Relaxed crystal structures

CdMoN2 (P63mc), relaxed in r2SCANh:
{"group": "P6_3mc", "cell": {"a": 2.953, "c": 12.462}, "sites": [["Cd", "2b", "1/3", "2/3", 0], ["Mo", "2b", "1/3", "2/3", 0.235], ["N", "2b", "1/3", "2/3", 0.6337], ["N", "2b", "1/3", "2/3", 0.8295]]}

CdWN2 (P63mc), relaxed in r2SCANh:
{"group": "P6_3mc", "cell": {"a": 2.953, "c": 12.554}, "sites": [["Cd", "2b", "1/3", "2/3", 0], ["W", "2b", "1/3", "2/3", 0.2357], ["N", "2b", "1/3", "2/3", 0.6349], ["N", "2b", "1/3", "2/3", 0.8298]]}

HgMoN2 (P63mc), relaxed in r2SCANh:
{"group": "P6_3mc", "cell": {"a": 2.961, "c": 12.9}, "sites": [["Hg", "2b", "1/3", "2/3", 0], ["Mo", "2b", "1/3", "2/3", 0.2415], ["N", "2b", "1/3", "2/3", 0.6478], ["N", "2b", "1/3", "2/3", 0.8317]]}
